Relaxed structures from a DFT study of Sb on Mo's site at the 1/2⟨111⟩ 71° mixed dislocation in Mo (Im-3m)

They can include metastable forms and reference structures, such as a clean host or a free molecule. Learned potentials proposed many of the starting structures, and made any amorphous part.

The defect in the dipole's cell (Mo608Sb), relaxed in PBEsol with the first 420 atoms held:
609
Lattice="37.2058 0 -0.4518 1.2365 31.0146 0.4354 0 0 8.1315" pbc="T T T"
Mo 36.503 13.11 -0.17
Mo 28.993 4.07 -0.117
Mo 36.82 4.25 -0.085
Mo 21.181 4.267 -0.144
Mo 25.13 6.333 -0.12
Mo 32.86 6.316 -0.112
Mo 17.371 6.608 -0.111
Mo 28.992 8.49 -0.117
Mo 36.648 8.634 -0.127
Mo 21.357 8.67 -0.1
Mo 32.789 10.741 -0.128
Mo 25.204 10.775 -0.101
Mo 28.992 12.929 -0.115
Mo 21.506 13.174 -0.055
Mo 13.905 9.036 0.001
Mo 17.725 11.089 -0.047
Mo 14.124 13.567 0.037
Mo 17.855 15.637 0.018
Mo 10.41 11.468 0.111
Mo 10.399 15.875 0.106
Mo 6.924 9.01 0.228
Mo 6.688 13.537 0.182
Mo 2.95 15.581 0.2
Mo 3.434 6.584 0.337
Mo 3.089 11.046 0.273
Mo 3.693 2.279 0.429
Mo 7.634 4.643 0.438
Mo 38.205 30.953 0.424
Mo 7.77 0.3 0.521
Mo 15.705 0.194 0.643
Mo 11.747 2.535 0.604
Mo 19.779 2.158 0.719
Mo 15.888 4.507 0.737
Mo 11.963 6.821 0.708
Mo 35.222 15.301 0.719
Mo 35.569 2.031 0.842
Mo 31.592 4.093 0.797
Mo 23.794 4.17 0.767
Mo 27.705 6.286 0.785
Mo 35.445 6.386 0.794
Mo 19.969 6.503 0.786
Mo 31.546 8.502 0.784
Mo 23.896 8.584 0.795
Mo 16.336 8.886 0.841
Mo 27.727 10.72 0.792
Mo 35.31 10.815 0.764
Mo 20.198 10.967 0.831
Mo 31.505 12.939 0.774
Mo 23.987 13.062 0.827
Mo 16.582 13.432 0.902
Mo 20.321 15.509 0.894
Mo 5.072 28.987 0.946
Mo 9.275 9.206 1.041
Mo 12.848 11.391 0.952
Mo 9.16 13.642 1.036
Mo 12.898 15.846 0.98
Mo 16.654 17.957 0.961
Mo 9.136 18.08 1.014
Mo 5.331 20.204 1.024
Mo 12.914 20.298 0.997
Mo 16.745 22.435 0.993
Mo 9.094 22.517 1.004
Mo 5.196 24.632 0.994
Mo 12.935 24.733 1.003
Mo 16.847 26.849 1.021
Mo 9.049 26.926 0.991
Mo 12.955 29.146 1.013
Mo 5.542 11.198 1.137
Mo 5.418 15.718 1.07
Mo 1.664 17.777 1.082
Mo 6.079 6.699 1.244
Mo 1.978 8.735 1.219
Mo 1.771 13.242 1.159
Mo 2.253 4.361 1.279
Mo 2.436 0.066 1.365
Mo 6.379 2.417 1.367
Mo 10.411 0.344 1.469
Mo 10.405 4.759 1.465
Mo 18.37 0.067 1.57
Mo 14.434 2.425 1.569
Mo 37.691 15.438 1.589
Mo 26.396 4.1 1.68
Mo 34.199 4.157 1.712
Mo 18.549 4.379 1.656
Mo 30.28 6.28 1.691
Mo 22.553 6.41 1.687
Mo 14.726 6.717 1.691
Mo 26.442 8.519 1.693
Mo 34.1 8.553 1.686
Mo 18.83 8.77 1.719
Mo 30.258 10.707 1.687
Mo 22.694 10.862 1.719
Mo 26.483 12.975 1.71
Mo 34.012 13.005 1.66
Mo 15.277 11.234 1.798
Mo 19.039 13.299 1.776
Mo 19.135 17.845 1.843
Mo 11.562 9.219 1.891
Mo 11.65 13.653 1.893
Mo 7.902 15.827 1.942
Mo 15.384 15.757 1.855
Mo 11.649 18.09 1.903
Mo 15.437 20.244 1.889
Mo 7.852 20.278 1.916
Mo 3.993 22.384 1.915
Mo 11.648 22.529 1.905
Mo 7.78 24.703 1.9
Mo 15.511 24.686 1.909
Mo 3.821 26.769 1.873
Mo 11.648 26.949 1.905
Mo 7.714 29.086 1.871
Mo 15.577 29.082 1.937
Mo 7.973 11.368 1.982
Mo 4.231 13.387 2.03
Mo 4.138 17.908 1.959
Mo 0.83 6.478 2.149
Mo 4.482 8.855 2.097
Mo 0.609 10.919 2.105
Mo 1.02 2.149 2.216
Mo 4.919 4.491 2.198
Mo 8.834 6.815 2.218
Mo 5.109 0.192 2.293
Mo 9.07 2.532 2.331
Mo 13.05 0.301 2.416
Mo 17.114 2.289 2.507
Mo 13.177 4.653 2.495
Mo 36.503 13.11 2.54
Mo 28.993 4.07 2.593
Mo 36.82 4.25 2.625
Mo 21.181 4.267 2.567
Mo 25.13 6.333 2.59
Mo 32.86 6.316 2.599
Mo 17.371 6.608 2.6
Mo 28.992 8.49 2.594
Mo 36.648 8.634 2.584
Mo 21.357 8.67 2.61
Mo 32.789 10.741 2.583
Mo 25.204 10.775 2.61
Mo 28.992 12.929 2.596
Mo 13.905 9.036 2.712
Mo 17.725 11.089 2.663
Mo 21.506 13.174 2.656
Mo 14.124 13.567 2.748
Mo 17.855 15.637 2.729
Mo 2.414 28.87 2.735
Mo 10.41 11.467 2.822
Mo 10.399 15.875 2.816
Mo 6.629 18.014 2.839
Mo 14.158 18.044 2.789
Mo 2.826 20.1 2.846
Mo 17.947 20.157 2.78
Mo 10.383 20.311 2.812
Mo 6.541 22.465 2.813
Mo 14.199 22.5 2.805
Mo 2.604 24.541 2.802
Mo 10.36 24.739 2.807
Mo 6.441 26.862 2.786
Mo 14.244 26.919 2.819
Mo 10.339 29.147 2.796
Mo 6.924 9.01 2.939
Mo 6.688 13.537 2.893
Mo 2.95 15.581 2.911
Mo 18.212 28.98 2.86
Mo 3.434 6.584 3.047
Mo 3.089 11.046 2.983
Mo 3.693 2.279 3.139
Mo 7.634 4.643 3.148
Mo 38.205 30.953 3.135
Mo 7.77 0.3 3.232
Mo 11.747 2.535 3.315
Mo 15.705 0.194 3.353
Mo 19.779 2.158 3.43
Mo 15.888 4.507 3.448
Mo 11.963 6.821 3.419
Mo 35.222 15.301 3.429
Mo 31.592 4.093 3.508
Mo 23.794 4.17 3.477
Mo 27.705 6.286 3.495
Mo 35.445 6.386 3.505
Mo 19.969 6.503 3.497
Mo 31.546 8.502 3.495
Mo 23.896 8.584 3.505
Mo 27.727 10.72 3.502
Mo 35.31 10.815 3.475
Mo 20.198 10.967 3.542
Mo 31.505 12.939 3.485
Mo 23.987 13.062 3.537
Mo 35.569 2.031 3.553
Mo 16.336 8.886 3.552
Mo 16.582 13.432 3.612
Mo 20.321 15.509 3.605
Mo 12.848 11.391 3.662
Mo 9.16 13.642 3.746
Mo 12.898 15.846 3.691
Mo 16.654 17.957 3.672
Mo 9.136 18.08 3.725
Mo 5.331 20.204 3.735
Mo 12.914 20.298 3.707
Mo 16.745 22.435 3.704
Mo 9.094 22.517 3.714
Mo 5.196 24.632 3.704
Mo 12.935 24.733 3.714
Mo 16.847 26.849 3.732
Mo 9.049 26.926 3.701
Mo 5.072 28.987 3.657
Mo 12.955 29.146 3.724
Mo 9.274 9.205 3.752
Mo 5.542 11.198 3.848
Mo 5.418 15.718 3.78
Mo 1.664 17.777 3.792
Mo 1.978 8.735 3.929
Mo 1.771 13.242 3.869
Mo 2.253 4.361 3.99
Mo 6.079 6.699 3.954
Mo 2.436 0.066 4.075
Mo 6.379 2.417 4.078
Mo 10.411 0.344 4.179
Mo 10.405 4.759 4.176
Mo 18.37 0.067 4.28
Mo 14.434 2.425 4.279
Mo 37.691 15.438 4.299
Mo 26.396 4.1 4.39
Mo 34.199 4.157 4.423
Mo 18.549 4.379 4.367
Mo 30.28 6.28 4.402
Mo 22.553 6.41 4.398
Mo 14.726 6.717 4.402
Mo 26.442 8.519 4.404
Mo 34.1 8.553 4.396
Mo 18.83 8.77 4.429
Mo 30.258 10.707 4.397
Mo 22.694 10.862 4.429
Mo 26.483 12.975 4.42
Mo 34.012 13.005 4.37
Mo 15.277 11.234 4.509
Mo 19.039 13.299 4.487
Mo 11.562 9.219 4.602
Mo 11.65 13.653 4.603
Mo 15.384 15.757 4.565
Mo 19.135 17.845 4.553
Mo 11.649 18.09 4.613
Mo 15.437 20.244 4.6
Mo 7.852 20.278 4.627
Mo 3.993 22.384 4.626
Mo 11.648 22.529 4.616
Mo 7.78 24.703 4.61
Mo 15.511 24.686 4.619
Mo 3.821 26.769 4.584
Mo 11.648 26.949 4.616
Mo 7.714 29.086 4.581
Mo 15.577 29.082 4.647
Mo 7.973 11.368 4.693
Mo 4.231 13.387 4.741
Mo 7.902 15.827 4.653
Mo 4.138 17.908 4.669
Mo 4.482 8.855 4.808
Mo 0.609 10.919 4.816
Mo 1.02 2.149 4.926
Mo 4.919 4.491 4.909
Mo 0.83 6.478 4.86
Mo 8.834 6.815 4.928
Mo 5.109 0.192 5.004
Mo 9.07 2.532 5.041
Mo 13.05 0.301 5.126
Mo 17.114 2.289 5.218
Mo 13.177 4.653 5.205
Mo 28.993 4.07 5.304
Mo 36.82 4.25 5.336
Mo 21.181 4.267 5.277
Mo 25.13 6.333 5.301
Mo 32.86 6.316 5.309
Mo 17.371 6.608 5.31
Mo 28.992 8.49 5.304
Mo 36.648 8.634 5.294
Mo 21.357 8.67 5.321
Mo 32.788 10.741 5.293
Mo 25.204 10.775 5.32
Mo 28.992 12.929 5.307
Mo 36.503 13.11 5.251
Mo 13.905 9.036 5.422
Mo 17.725 11.089 5.374
Mo 21.506 13.174 5.366
Mo 17.855 15.637 5.439
Mo 2.414 28.87 5.445
Mo 10.41 11.467 5.532
Mo 14.124 13.567 5.459
Mo 10.399 15.875 5.527
Mo 14.158 18.044 5.5
Mo 17.947 20.157 5.49
Mo 10.383 20.311 5.522
Mo 6.541 22.465 5.524
Mo 14.199 22.5 5.516
Mo 2.604 24.541 5.512
Mo 10.36 24.739 5.518
Mo 6.441 26.862 5.497
Mo 14.244 26.919 5.529
Mo 10.339 29.147 5.507
Mo 6.924 9.01 5.649
Mo 6.688 13.537 5.603
Mo 2.95 15.581 5.621
Mo 6.629 18.014 5.55
Mo 2.826 20.1 5.556
Mo 18.212 28.98 5.57
Mo 3.089 11.046 5.694
Mo 3.693 2.279 5.85
Mo 3.434 6.584 5.758
Mo 38.205 30.953 5.845
Mo 7.77 0.3 5.942
Mo 7.634 4.642 5.859
Mo 11.747 2.535 6.025
Mo 15.705 0.194 6.064
Mo 19.779 2.158 6.14
Mo 11.963 6.821 6.129
Mo 35.222 15.301 6.14
Mo 31.592 4.093 6.218
Mo 23.794 4.17 6.188
Mo 15.888 4.507 6.158
Mo 27.705 6.286 6.206
Mo 35.445 6.386 6.215
Mo 19.969 6.503 6.207
Mo 31.546 8.502 6.205
Mo 23.896 8.584 6.216
Mo 27.727 10.72 6.213
Mo 35.31 10.815 6.185
Mo 31.505 12.939 6.195
Mo 23.987 13.062 6.248
Mo 35.569 2.031 6.263
Mo 16.336 8.886 6.262
Mo 20.198 10.967 6.252
Mo 16.582 13.432 6.323
Mo 20.321 15.509 6.315
Mo 12.848 11.39 6.373
Mo 12.898 15.846 6.401
Mo 16.654 17.957 6.382
Mo 9.136 18.08 6.435
Mo 5.331 20.204 6.445
Mo 12.914 20.298 6.418
Mo 16.745 22.435 6.415
Mo 9.094 22.517 6.425
Mo 5.196 24.632 6.415
Mo 12.935 24.733 6.424
Mo 16.847 26.849 6.442
Mo 9.049 26.926 6.412
Mo 5.072 28.987 6.367
Mo 12.955 29.146 6.434
Mo 9.274 9.206 6.463
Mo 9.16 13.642 6.457
Mo 5.418 15.718 6.491
Mo 1.664 17.777 6.503
Mo 1.978 8.735 6.64
Mo 5.542 11.198 6.558
Mo 1.771 13.242 6.58
Mo 2.253 4.361 6.7
Mo 6.079 6.699 6.665
Mo 2.436 0.066 6.786
Mo 6.379 2.417 6.789
Mo 10.411 0.344 6.89
Mo 10.405 4.758 6.887
Mo 18.37 0.067 6.991
Mo 14.434 2.425 6.99
Mo 37.691 15.438 7.009
Mo 26.396 4.1 7.101
Mo 34.199 4.157 7.134
Mo 18.549 4.379 7.078
Mo 30.28 6.28 7.113
Mo 22.553 6.41 7.109
Mo 14.726 6.717 7.113
Mo 26.442 8.519 7.115
Mo 34.1 8.553 7.107
Mo 18.83 8.77 7.14
Mo 30.258 10.707 7.108
Mo 22.694 10.862 7.14
Mo 26.483 12.975 7.131
Mo 34.012 13.005 7.081
Mo 15.277 11.234 7.22
Mo 19.039 13.299 7.198
Mo 11.562 9.219 7.313
Mo 11.65 13.653 7.314
Mo 15.384 15.757 7.276
Mo 19.135 17.845 7.264
Mo 11.649 18.09 7.324
Mo 15.437 20.244 7.311
Mo 7.852 20.278 7.338
Mo 3.993 22.384 7.337
Mo 11.648 22.529 7.327
Mo 7.78 24.703 7.321
Mo 15.511 24.686 7.33
Mo 3.821 26.769 7.295
Mo 11.648 26.949 7.327
Mo 7.714 29.086 7.292
Mo 7.973 11.368 7.404
Mo 7.902 15.827 7.364
Mo 4.138 17.908 7.38
Mo 15.577 29.082 7.358
Mo 4.482 8.855 7.519
Mo 0.609 10.919 7.527
Mo 4.231 13.387 7.452
Mo 1.02 2.149 7.637
Mo 4.919 4.491 7.62
Mo 0.83 6.478 7.571
Mo 8.834 6.815 7.639
Mo 5.109 0.192 7.715
Mo 13.05 0.301 7.837
Mo 9.07 2.532 7.752
Mo 17.114 2.289 7.929
Mo 13.177 4.653 7.916
Mo 14.158 18.044 8.211
Mo 17.947 20.157 8.201
Mo 10.383 20.311 8.233
Mo 6.541 22.465 8.235
Mo 14.199 22.5 8.227
Mo 2.604 24.541 8.223
Mo 10.36 24.739 8.229
Mo 6.441 26.862 8.208
Mo 14.244 26.919 8.24
Mo 2.414 28.87 8.156
Mo 10.339 29.147 8.218
Mo 6.629 18.014 8.261
Mo 2.826 20.1 8.267
Mo 18.212 28.98 8.281
Mo 32.739 15.194 -0.156
Mo 25.064 1.935 -0.145
Mo 32.929 1.939 -0.079
Mo 25.256 15.256 -0.069
Mo 21.598 17.714 0.01
Mo 25.344 19.754 -0.02
Mo 21.798 22.246 0.069
Mo 25.88 24.274 0.105
Mo 22.094 26.638 0.138
Mo 26.214 28.586 0.233
Mo 22.275 30.95 0.222
Mo 30.342 26.34 0.311
Mo 30.235 30.678 0.329
Mo 34.277 28.616 0.428
Mo 34.596 24.322 0.54
Mo 35.094 19.824 0.646
Mo 31.478 17.382 0.747
Mo 31.359 21.809 0.722
Mo 27.685 1.874 0.779
Mo 27.743 15.168 0.805
Mo 27.783 19.611 0.82
Mo 24.054 17.576 0.884
Mo 24.274 22.112 0.941
Mo 20.436 20.05 0.956
Mo 1.458 22.282 1.021
Mo 20.672 24.517 1.002
Mo 1.188 26.659 0.961
Mo 24.754 26.503 1.063
Mo 20.863 28.86 1.072
Sb 28.863 24.2 1.162
Mo 28.905 28.492 1.205
Mo 24.94 30.82 1.153
Mo 32.877 30.728 1.274
Mo 33.051 26.4 1.364
Mo 36.956 28.746 1.362
Mo 37.55 19.973 1.513
Mo 33.713 22.012 1.543
Mo 37.215 24.435 1.451
Mo 22.428 2.039 1.642
Mo 33.949 17.488 1.602
Mo 30.302 1.876 1.706
Mo 30.242 15.144 1.68
Mo 26.513 17.442 1.745
Mo 30.219 19.555 1.67
Mo 22.783 15.376 1.767
Mo 22.903 19.919 1.833
Mo 26.674 21.927 1.777
Mo 19.279 22.35 1.889
Mo 23.257 24.404 1.909
Mo 19.46 26.754 1.934
Mo 23.532 28.725 1.999
Mo 27.442 26.397 2.072
Mo 27.594 30.713 2.092
Mo 31.597 28.508 2.185
Mo 35.537 30.833 2.209
Mo 31.926 24.204 2.31
Mo 35.74 26.536 2.303
Mo 36.158 22.164 2.397
Mo 36.408 17.633 2.468
Mo 32.66 19.657 2.509
Mo 25.065 1.935 2.565
Mo 32.928 1.938 2.631
Mo 32.738 15.196 2.555
Mo 25.256 15.256 2.641
Mo 28.99 17.362 2.599
Mo 29.043 21.811 2.59
Mo 21.598 17.715 2.72
Mo 25.354 19.776 2.69
Mo 21.798 22.246 2.782
Mo 25.896 24.283 2.827
Mo 18.088 24.61 2.813
Mo 22.094 26.639 2.849
Mo 26.206 28.596 2.947
Mo 22.273 30.951 2.932
Mo 30.234 30.678 3.041
Mo 30.285 26.279 3.072
Mo 34.276 28.617 3.141
Mo 34.577 24.326 3.252
Mo 35.092 19.824 3.357
Mo 31.347 21.827 3.441
Mo 27.685 1.873 3.49
Mo 27.743 15.168 3.515
Mo 31.479 17.38 3.458
Mo 27.788 19.613 3.539
Mo 24.053 17.574 3.594
Mo 20.437 20.05 3.667
Mo 24.278 22.117 3.661
Mo 1.457 22.282 3.731
Mo 20.668 24.517 3.715
Mo 1.188 26.659 3.671
Mo 24.755 26.501 3.777
Mo 20.865 28.86 3.784
Mo 28.702 24.221 3.918
Mo 28.907 28.483 3.916
Mo 24.937 30.824 3.866
Mo 32.878 30.73 3.985
Mo 33.043 26.4 4.08
Mo 36.956 28.745 4.072
Mo 37.549 19.973 4.224
Mo 37.216 24.435 4.162
Mo 33.95 17.487 4.312
Mo 33.706 22.016 4.254
Mo 30.301 1.878 4.415
Mo 22.431 2.034 4.352
Mo 30.242 15.144 4.39
Mo 30.22 19.56 4.373
Mo 22.784 15.377 4.477
Mo 26.511 17.441 4.453
Mo 22.907 19.92 4.541
Mo 26.703 21.958 4.482
Mo 19.279 22.349 4.599
Mo 23.27 24.406 4.613
Mo 19.459 26.754 4.644
Mo 23.532 28.727 4.708
Mo 27.464 26.37 4.758
Mo 27.593 30.712 4.803
Mo 31.582 28.49 4.887
Mo 35.541 30.834 4.918
Mo 31.876 24.202 5.007
Mo 35.737 26.534 5.011
Mo 36.158 22.165 5.106
Mo 36.408 17.633 5.178
Mo 32.656 19.662 5.22
Mo 25.066 1.936 5.277
Mo 32.927 1.936 5.343
Mo 32.739 15.194 5.265
Mo 28.992 17.359 5.31
Mo 29.044 21.773 5.304
Mo 25.255 15.254 5.352
Mo 21.597 17.715 5.431
Mo 25.352 19.766 5.401
Mo 21.797 22.249 5.492
Mo 25.912 24.287 5.538
Mo 18.088 24.61 5.524
Mo 22.096 26.635 5.56
Mo 22.271 30.95 5.644
Mo 26.221 28.575 5.664
Mo 30.279 26.266 5.761
Mo 30.236 30.676 5.752
Mo 34.276 28.617 5.851
Mo 34.583 24.322 5.965
Mo 35.092 19.824 6.067
Mo 27.686 1.872 6.201
Mo 27.743 15.169 6.225
Mo 31.481 17.379 6.167
Mo 27.781 19.608 6.244
Mo 31.343 21.834 6.157
Mo 24.053 17.573 6.303
Mo 20.437 20.05 6.377
Mo 24.281 22.116 6.36
Mo 1.458 22.281 6.441
Mo 20.667 24.517 6.424
Mo 1.189 26.659 6.382
Mo 28.71 24.184 6.505
Mo 24.755 26.506 6.483
Mo 20.864 28.859 6.493
Mo 28.904 28.485 6.622
Mo 24.941 30.819 6.574
Mo 32.881 30.733 6.691
Mo 33.045 26.392 6.779
Mo 36.956 28.745 6.782
Mo 37.55 19.973 6.934
Mo 37.217 24.435 6.871
Mo 33.95 17.486 7.023
Mo 33.712 22.011 6.961
Mo 30.302 1.877 7.127
Mo 22.43 2.037 7.063
Mo 30.243 15.144 7.101
Mo 30.219 19.553 7.085
Mo 22.783 15.377 7.189
Mo 26.514 17.438 7.164
Mo 26.683 21.939 7.183
Mo 22.903 19.918 7.251
Mo 19.28 22.35 7.311
Mo 23.276 24.408 7.329
Mo 19.46 26.753 7.355
Mo 23.533 28.725 7.419
Mo 27.483 26.338 7.462
Mo 27.595 30.713 7.514
Mo 31.599 28.51 7.599
Mo 35.539 30.835 7.63
Mo 31.91 24.196 7.719
Mo 35.739 26.536 7.722
Mo 36.16 22.163 7.816
Mo 36.408 17.633 7.888
Mo 32.656 19.664 7.931
Mo 28.991 17.361 8.021
Mo 29.023 21.781 8.011
Mo 18.087 24.611 8.235
